Relaxed structures: C2/m Ni3Sn4(001) on Pm-3m HoTl(100)

3 cells of Ni3Sn4(001) on 5 of HoTl(100), with [130] along [012]; the film is strained by −2.7% and −2.8% in the plane and +2.8% along its normal. The learned potential PET-MAD placed the film on the substrate, for up to three pairs of terminations. DFT then relaxed up to 6 Å on each side of the interface, with the rest of the substrate held and the rest of the film rigid, and the same atoms of each slab alone.

The interface (20 Ho, 27 Ni, 36 Sn and 20 Tl atoms), relaxed in r2SCAN+rVV10:
103
Lattice="3.7311 7.4621 0 -7.4621 3.7311 0 0 0 43.2" pbc="T T F"
Tl -1.864 1.862 7.137
Tl -5.595 5.593 7.137
Tl -1.864 5.593 7.137
Tl 1.867 5.593 7.137
Tl -1.864 9.324 7.137
Ho 0.001 0 8.87
Ho -3.73 3.731 8.87
Ho 0.001 3.731 8.87
Ho -3.73 7.462 8.87
Ho 0.001 7.462 8.87
Tl -1.859 1.87 10.722
Tl -5.59 5.601 10.722
Tl -1.859 5.601 10.722
Tl 1.873 5.601 10.722
Tl -1.859 9.332 10.722
Ho 0 0 12.665
Ho -3.731 3.731 12.665
Ho 0 3.731 12.665
Ho -3.731 7.462 12.665
Ho 0 7.462 12.665
Tl -1.866 1.865 14.53
Tl -5.597 5.597 14.53
Tl -1.866 5.597 14.53
Tl 1.865 5.597 14.53
Tl -1.866 9.328 14.53
Ho -0.005 3.733 16.425
Ho -3.753 3.774 16.507
Ho -3.732 7.449 16.475
Ho 0.031 7.491 16.453
Ho -3.75 11.13 16.475
Tl -5.764 5.613 18.349
Tl -1.774 5.603 18.316
Tl -1.822 1.891 18.365
Tl 1.778 5.538 18.385
Tl -1.801 9.251 18.365
Ho -3.79 7.351 20.08
Ho -3.817 3.77 20.193
Ho -3.672 11.048 20.245
Ho 0.192 7.512 20.359
Ho -0.1 3.703 20.474
Sn -2.078 5.443 22.258
Sn -1 1.563 22.415
Ni 1.792 6.647 22.404
Ni -3.09 2.97 22.53
Ni -4.362 6.61 22.505
Sn -3.387 9.055 22.518
Sn -5.29 4.279 22.933
Sn 1.073 4.307 23.168
Sn -0.264 8.121 23.227
Ni -1.192 3.615 24.012
Ni -2.447 7.278 24.091
Ni -3.667 11.047 24.093
Sn -3.373 2.928 25.101
Sn -4.617 6.522 25.088
Sn 1.625 6.586 25.069
Sn -0.223 1.859 25.623
Sn -1.43 5.56 25.638
Sn -2.69 9.289 25.656
Ni -5.485 4.221 25.804
Ni 0.779 4.231 25.816
Ni -0.458 7.969 25.82
Ni -4.488 2.476 27.485
Ni -5.732 6.207 27.485
Ni 0.486 6.207 27.485
Sn -2.247 1.153 27.6
Sn -3.491 4.884 27.6
Sn -4.734 8.616 27.6
Sn -6.529 3.874 28.253
Sn -0.31 3.874 28.253
Sn -1.554 7.606 28.253
Ni -2.469 3.167 29.216
Ni -3.713 6.898 29.216
Ni 2.505 6.898 29.216
Sn -4.627 2.462 30.182
Sn -5.871 6.193 30.182
Sn 0.348 6.193 30.182
Sn -1.443 1.455 30.829
Sn -2.687 5.186 30.829
Sn -3.93 8.917 30.829
Ni -6.667 3.861 30.95
Ni -0.449 3.861 30.95
Ni -1.692 7.592 30.95
Ni 0.5 2.102 32.621
Ni -0.743 5.833 32.621
Ni -1.987 9.564 32.621
Sn -4.75 4.497 32.781
Sn 1.469 4.497 32.781
Sn 0.225 8.228 32.781
Sn -1.561 3.487 33.341
Sn -2.805 7.218 33.341
Sn 3.414 7.218 33.341
Ni -3.76 2.755 34.344
Ni -5.003 6.486 34.344
Ni 1.215 6.486 34.344
Sn 0.337 2.047 35.454
Sn -0.907 5.778 35.454
Sn -2.151 9.509 35.454
Ni -1.781 3.413 35.821
Ni -3.025 7.144 35.821
Ni 3.193 7.144 35.821
Sn -3.942 4.768 35.968
Sn 2.276 4.768 35.968
Sn 1.033 8.499 35.968

The strained slab of C2/m Ni3Sn4(001) alone (27 Ni and 36 Sn atoms), relaxed in r2SCAN+rVV10:
63
Lattice="3.7311 7.4621 0 -7.4621 3.7311 0 0 0 26.88" pbc="T T F"
Sn -0.963 1.559 6.723
Sn -2.206 5.29 6.723
Sn -3.45 9.021 6.724
Ni -3.117 2.913 6.851
Ni -4.36 6.645 6.851
Ni 1.858 6.644 6.851
Sn -5.219 4.286 7.258
Sn 0.999 4.285 7.258
Sn -0.244 8.016 7.258
Ni -1.147 3.571 8.322
Ni -2.39 7.302 8.322
Ni -3.634 11.033 8.322
Sn -3.344 2.838 9.329
Sn -4.588 6.569 9.329
Sn 1.631 6.569 9.329
Sn -0.172 1.823 9.883
Sn -1.415 5.554 9.883
Sn -2.659 9.285 9.883
Ni -5.423 4.217 10.036
Ni 0.796 4.218 10.036
Ni -0.448 7.949 10.036
Ni -4.466 2.46 11.711
Ni -5.71 6.191 11.711
Ni 0.509 6.191 11.711
Sn -2.225 1.137 11.827
Sn -3.468 4.868 11.827
Sn -4.712 8.599 11.827
Sn -6.506 3.858 12.479
Sn -0.288 3.858 12.479
Sn -1.531 7.589 12.479
Ni -2.447 3.151 13.443
Ni -3.691 6.882 13.443
Ni 2.528 6.882 13.443
Sn -4.605 2.446 14.409
Sn -5.848 6.177 14.409
Sn 0.37 6.177 14.409
Sn -1.42 1.438 15.056
Sn -2.664 5.169 15.056
Sn -3.908 8.9 15.056
Ni -6.645 3.845 15.177
Ni -0.426 3.845 15.177
Ni -1.67 7.576 15.177
Ni 0.523 2.085 16.849
Ni -0.721 5.816 16.849
Ni -1.965 9.547 16.849
Sn -4.727 4.481 17.008
Sn 1.491 4.481 17.008
Sn 0.247 8.212 17.008
Sn -1.539 3.471 17.568
Sn -2.782 7.202 17.568
Sn 3.436 7.202 17.568
Ni -3.737 2.738 18.571
Ni -4.981 6.469 18.571
Ni 1.238 6.469 18.571
Sn 0.359 2.03 19.681
Sn -0.884 5.761 19.681
Sn -2.128 9.492 19.681
Ni -1.759 3.397 20.048
Ni -3.003 7.128 20.048
Ni 3.216 7.128 20.048
Sn -3.92 4.751 20.196
Sn 2.299 4.751 20.196
Sn 1.055 8.482 20.196

The interface (20 Ho, 27 Ni, 36 Sn and 20 Tl atoms), relaxed in r2SCAN+rVV10:
103
Lattice="3.7311 7.4621 0 -7.4621 3.7311 0 0 0 43.2" pbc="T T F"
Ho -3.737 3.723 7.03
Ho -0.006 3.723 7.03
Ho -3.737 7.454 7.03
Ho -0.006 7.454 7.03
Ho 3.725 7.454 7.03
Tl -1.867 1.864 8.786
Tl -5.598 5.595 8.786
Tl -1.867 5.595 8.786
Tl 1.864 5.595 8.786
Tl -1.867 9.326 8.786
Ho -3.734 3.729 10.81
Ho -0.003 3.729 10.81
Ho -3.734 7.46 10.81
Ho -0.003 7.46 10.81
Ho 3.728 7.46 10.81
Tl -1.866 1.865 12.706
Tl -5.597 5.597 12.706
Tl -1.866 5.597 12.706
Tl 1.865 5.597 12.706
Tl -1.866 9.328 12.706
Ho 0 0 14.571
Ho -3.731 3.731 14.571
Ho 0 3.731 14.571
Ho -3.731 7.462 14.571
Ho 0 7.462 14.571
Tl -5.512 5.584 16.436
Tl 1.839 5.618 16.382
Tl -1.976 1.86 16.479
Tl -1.929 5.601 16.478
Tl -1.761 9.299 16.466
Ho -0.017 3.76 18.183
Ho -3.676 11.106 18.155
Ho -3.717 7.388 18.453
Ho -0.101 7.497 18.575
Ho -3.723 3.778 18.737
Tl -1.596 1.86 20.002
Tl 1.872 5.625 20.049
Tl -5.895 5.591 20.164
Tl -2.125 9.376 20.37
Tl -1.6 5.442 20.487
Sn -3.732 4.507 22.427
Ni 0.274 5.843 22.488
Sn 1.213 8.247 22.541
Sn -4.977 8.207 22.627
Ni -0.96 9.617 22.661
Ni -5.883 5.854 22.751
Sn -0.549 3.45 23.119
Sn -1.797 7.26 23.114
Sn -6.8 3.539 23.177
Ni -2.724 2.797 24.172
Ni -3.915 6.494 24.184
Ni 2.237 6.508 24.163
Sn 0.051 5.761 25.126
Sn -6.135 5.784 25.241
Sn -1.175 9.526 25.199
Sn -1.746 1.034 25.748
Sn -2.968 4.764 25.754
Sn -4.221 8.495 25.764
Ni -0.773 3.427 25.916
Ni -1.995 7.162 25.904
Ni -3.268 10.885 25.929
Ni 0.177 1.668 27.591
Ni -1.067 5.399 27.591
Ni -2.31 9.13 27.591
Sn -5.044 4.077 27.706
Sn 1.175 4.077 27.706
Sn -0.069 7.808 27.706
Sn -1.863 3.067 28.359
Sn -3.107 6.798 28.359
Sn 3.111 6.798 28.359
Ni -4.023 2.359 29.322
Ni -5.266 6.09 29.322
Ni 0.952 6.09 29.322
Sn 0.038 1.654 30.289
Sn -1.206 5.386 30.289
Sn -2.449 9.117 30.289
Sn -4.239 4.378 30.936
Sn 1.979 4.378 30.936
Sn 0.735 8.109 30.936
Ni -2.002 3.053 31.056
Ni -3.245 6.784 31.056
Ni 2.973 6.784 31.056
Ni -1.053 1.294 32.728
Ni -2.297 5.025 32.728
Ni -3.54 8.756 32.728
Sn -6.303 3.689 32.887
Sn -0.084 3.689 32.887
Sn -1.328 7.42 32.887
Sn -3.114 2.679 33.448
Sn -4.358 6.41 33.448
Sn 1.861 6.41 33.448
Ni 0.906 1.947 34.451
Ni -0.338 5.678 34.451
Ni -1.582 9.409 34.451
Sn -1.216 1.239 35.56
Sn -2.46 4.97 35.56
Sn -3.704 8.701 35.56
Ni -3.334 2.605 35.927
Ni -4.578 6.336 35.927
Ni 1.64 6.336 35.927
Sn -5.495 3.96 36.075
Sn 0.723 3.96 36.075
Sn -0.52 7.691 36.075
